Relaxed structures: Pm-3m LaMg(111) on Fddd TiSi2(001)

3 cells of LaMg(111) on 4 of TiSi2(001), with [11-2] along [110]; the film is strained by −1.6% and −2.2% in the plane and +1.0% along its normal. The learned potential PET-MAD placed the film on the substrate, for up to three pairs of terminations. DFT then relaxed up to 6 Å on each side of the interface, with the rest of the substrate held and the rest of the film rigid, and the same atoms of each slab alone.

The interface (18 La, 18 Mg, 48 Si and 24 Ti atoms), relaxed in r2SCAN+rVV10:
108
Lattice="9.513 0 0 4.7149 8.2623 0 0 0 38.4" pbc="T T F"
Si 2.381 1.488 6.899
Si 7.138 1.488 6.899
Si 4.732 2.642 6.901
Si 9.489 2.642 6.901
Ti 7.11 4.13 6.877
Ti 11.866 4.13 6.877
Si 4.739 5.619 6.899
Si 9.495 5.619 6.899
Si 7.09 6.773 6.901
Si 11.846 6.773 6.901
Ti 9.467 8.261 6.877
Ti 14.224 8.261 6.877
Ti 2.377 -0.001 8.98
Ti 7.134 -0.001 8.98
Si 4.777 1.376 9.007
Si 9.534 1.376 9.007
Si 2.334 2.752 9.006
Si 7.091 2.752 9.006
Ti 4.735 4.131 8.98
Ti 9.491 4.131 8.98
Si 7.135 5.507 9.007
Si 11.891 5.507 9.007
Si 4.692 6.883 9.006
Si 9.448 6.883 9.006
Si 1.158 0.661 11.112
Si 5.915 0.661 11.112
Ti 3.556 2.065 11.115
Ti 8.313 2.065 11.115
Si 5.951 3.47 11.112
Si 10.708 3.47 11.112
Si 3.515 4.792 11.112
Si 8.272 4.792 11.112
Ti 5.913 6.197 11.115
Ti 10.67 6.197 11.115
Si 8.309 7.601 11.112
Si 13.065 7.601 11.112
Si 3.579 0.652 13.222
Ti 10.687 2.07 13.204
Si 3.612 3.438 13.229
Si 10.617 4.809 13.216
Ti 8.312 6.184 13.228
Ti 13.048 6.202 13.202
Si 10.693 7.613 13.245
Si 8.28 0.668 13.271
Ti 5.951 2.065 13.256
Si 8.311 3.484 13.262
Si 5.932 4.794 13.266
Si 5.935 7.581 13.254
Si 2.368 1.295 15.236
Ti 11.841 4.123 15.257
Si 4.592 5.35 15.272
Si 7.21 6.911 15.297
Si 11.863 6.948 15.315
Ti 4.775 0.006 15.445
Si 7.188 1.48 15.437
Si 4.746 2.699 15.438
Si 9.472 2.76 15.351
Ti 4.735 8.211 15.439
Ti 7.109 4.153 15.491
Si 9.52 5.528 15.454
Si 5.785 6.176 17.03
Si 2.494 2.601 17.158
Si 11.954 5.622 17.271
Si 9.723 1.551 17.439
Ti 7.174 8.251 17.406
Ti 7.147 0.051 17.473
Ti 4.534 4.031 17.598
Ti 9.796 4.066 17.555
Si 9.528 6.787 17.626
Si 6.96 2.712 17.715
Si 4.711 1.318 17.893
Si 4.878 7.801 18.654
La 7.176 5.227 19.336
Mg 8.634 2.033 19.839
La 2.28 2.168 19.835
La 11.833 6.855 19.821
Mg 8.723 7.751 20.194
La 5.744 2.019 20.946
Mg 4.206 4.741 20.877
La 5.582 7.812 21.703
La 10.164 4.703 21.75
Mg 6.921 4.84 22.831
Mg 2.662 2.216 23.036
Mg 11.858 7.649 22.973
La 8.762 2.166 23.732
La 8.706 7.598 23.75
La 3.934 4.959 24.07
Mg 5.552 2.174 25.117
Mg 10.294 4.929 25.117
Mg 5.524 7.683 25.117
La 2.381 2.174 26.273
La 7.123 4.929 26.273
La 11.866 7.683 26.273
Mg 8.721 2.176 27.369
Mg 3.951 4.93 27.369
Mg 8.693 7.684 27.369
La 5.548 2.176 28.523
La 10.291 4.931 28.523
La 5.52 7.685 28.523
Mg 2.378 2.172 29.875
Mg 7.12 4.927 29.875
Mg 11.863 7.681 29.875
La 8.717 2.177 30.761
La 3.947 4.931 30.761
La 8.689 7.686 30.761
Mg 5.544 2.186 31.694
Mg 10.287 4.94 31.694
Mg 5.516 7.694 31.694

The strained slab of Pm-3m LaMg(111) alone (18 La and 18 Mg atoms), relaxed in r2SCAN+rVV10:
36
Lattice="9.513 0 0 4.7149 8.2623 0 0 0 25.6" pbc="T T F"
La 2.521 2.2 6.699
La 7.151 4.919 6.698
La 11.982 7.591 6.703
Mg 8.823 2.144 7.738
Mg 8.79 7.65 7.78
Mg 4.051 4.897 7.908
La 5.666 2.133 8.904
La 10.344 4.911 8.914
La 5.62 7.71 8.917
Mg 2.489 2.201 10.048
Mg 7.168 4.934 10.047
Mg 11.955 7.651 10.051
La 8.802 2.179 11.148
La 4.029 4.936 11.225
La 8.773 7.687 11.168
Mg 5.624 2.191 12.338
Mg 10.367 4.945 12.338
Mg 5.596 7.699 12.338
La 2.453 2.191 13.494
La 7.196 4.945 13.494
La 11.938 7.699 13.494
Mg 8.794 2.192 14.59
Mg 4.023 4.946 14.59
Mg 8.766 7.7 14.59
La 5.62 2.193 15.743
La 10.363 4.947 15.743
La 5.593 7.701 15.743
Mg 2.45 2.189 17.096
Mg 7.193 4.943 17.096
Mg 11.935 7.697 17.096
La 8.79 2.194 17.981
La 4.019 4.948 17.981
La 8.762 7.702 17.981
Mg 5.616 2.202 18.914
Mg 10.359 4.956 18.914
Mg 5.589 7.71 18.914

The interface (18 La, 18 Mg, 48 Si and 24 Ti atoms), relaxed in r2SCAN+rVV10:
108
Lattice="9.513 0 0 4.7149 8.2623 0 0 0 38.4" pbc="T T F"
Si 2.381 1.488 6.731
Si 7.138 1.488 6.731
Si 4.732 2.642 6.733
Si 9.489 2.642 6.733
Ti 7.11 4.13 6.708
Ti 11.866 4.13 6.708
Si 4.739 5.619 6.731
Si 9.495 5.619 6.731
Si 7.09 6.773 6.733
Si 11.846 6.773 6.733
Ti 9.467 8.261 6.708
Ti 14.224 8.261 6.708
Ti 2.377 -0.001 8.812
Ti 7.134 -0.001 8.812
Si 4.777 1.376 8.839
Si 9.534 1.376 8.839
Si 2.334 2.752 8.838
Si 7.091 2.752 8.838
Ti 4.735 4.131 8.812
Ti 9.491 4.131 8.812
Si 7.135 5.507 8.839
Si 11.891 5.507 8.839
Si 4.692 6.883 8.838
Si 9.448 6.883 8.838
Si 1.158 0.661 10.944
Si 5.915 0.661 10.944
Ti 3.556 2.065 10.947
Ti 8.313 2.065 10.947
Si 5.951 3.47 10.944
Si 10.708 3.47 10.944
Si 3.515 4.792 10.944
Si 8.272 4.792 10.944
Ti 5.913 6.197 10.947
Ti 10.67 6.197 10.947
Si 8.309 7.601 10.944
Si 13.065 7.601 10.944
Ti 10.689 2.064 13.045
Ti 8.294 6.192 13.04
Si 3.533 0.666 13.064
Si 8.292 0.663 13.075
Ti 5.934 2.071 13.082
Si 3.581 3.462 13.098
Si 8.361 3.459 13.06
Si 5.872 4.8 13.065
Si 10.659 4.795 13.072
Ti 3.551 6.195 13.077
Si 5.943 7.601 13.073
Si 10.698 7.594 13.053
Ti 7.118 4.131 15.15
Ti 0.021 0.034 15.233
Si 2.403 1.384 15.158
Si 7.179 1.438 15.21
Si 9.469 2.709 15.186
Ti 11.864 4.146 15.226
Si 9.526 5.544 15.167
Si 7.073 6.811 15.158
Si 11.842 6.907 15.182
Ti 9.483 8.247 15.175
Si 4.713 2.758 15.28
Si 4.748 5.534 15.283
Ti 9.611 4.105 17.238
Ti 7.061 8.171 17.215
Ti 7.066 0.077 17.274
Si 4.578 1.295 17.33
Si 2.376 2.627 17.282
Si 7.146 2.803 17.333
Si 7.333 5.402 17.325
Si 11.867 5.744 17.332
Si 9.472 6.79 17.394
Si 4.642 6.95 17.396
Ti 4.742 4.146 17.488
Si 9.528 1.254 17.749
Mg 5.827 1.593 19.538
Mg 11.588 4.341 19.509
Mg 6.319 6.264 19.506
La 2.576 1.349 19.894
La 8.227 3.54 19.976
La 12.837 7.228 20.045
Mg 9.383 6.844 20.91
Mg 4.738 4.046 21.179
Mg 9.513 1.267 21.944
La 11.049 4.277 22.743
La 6.147 1.186 22.77
La 6.454 6.687 22.768
Mg 2.997 1.368 23.632
Mg 7.886 3.888 23.665
Mg 12.767 6.896 23.71
La 9.483 1.302 24.973
La 4.712 4.056 24.973
La 9.455 6.811 24.973
Mg 6.312 1.302 26.128
Mg 11.054 4.056 26.128
Mg 6.284 6.811 26.128
La 3.14 1.306 27.21
La 7.883 4.06 27.21
La 12.626 6.814 27.21
Mg 9.482 1.308 28.47
Mg 4.712 4.062 28.47
Mg 9.454 6.816 28.47
La 6.311 1.309 29.615
La 11.053 4.063 29.615
La 6.283 6.817 29.615
Mg 3.138 1.314 30.582
Mg 7.881 4.068 30.582
Mg 12.624 6.822 30.582
La 9.481 1.313 31.766
La 4.711 4.067 31.766
La 9.453 6.821 31.766

The strained slab of Pm-3m LaMg(111) alone (18 La and 18 Mg atoms), relaxed in r2SCAN+rVV10:
36
Lattice="9.513 0 0 4.7149 8.2623 0 0 0 25.6" pbc="T T F"
Mg 6.36 1.272 6.645
Mg 11.114 4.022 6.641
Mg 6.335 6.769 6.643
La 3.185 1.27 7.655
La 7.94 4.028 7.655
La 12.674 6.787 7.654
Mg 9.523 1.288 8.521
Mg 4.755 4.042 8.5
Mg 9.497 6.798 8.515
La 6.351 1.292 9.889
La 11.101 4.046 9.887
La 6.326 6.794 9.888
Mg 3.178 1.295 10.99
Mg 7.926 4.05 10.99
Mg 12.665 6.809 10.99
La 9.521 1.302 12.121
La 4.751 4.056 12.121
La 9.494 6.81 12.121
Mg 6.35 1.302 13.277
Mg 11.093 4.056 13.277
Mg 6.323 6.81 13.277
La 3.179 1.306 14.358
La 7.922 4.06 14.358
La 12.664 6.814 14.358
Mg 9.521 1.308 15.619
Mg 4.75 4.062 15.619
Mg 9.493 6.816 15.619
La 6.349 1.309 16.764
La 11.092 4.063 16.764
La 6.322 6.817 16.764
Mg 3.177 1.314 17.731
Mg 7.92 4.068 17.731
Mg 12.662 6.822 17.731
La 9.52 1.313 18.914
La 4.75 4.067 18.914
La 9.492 6.821 18.914
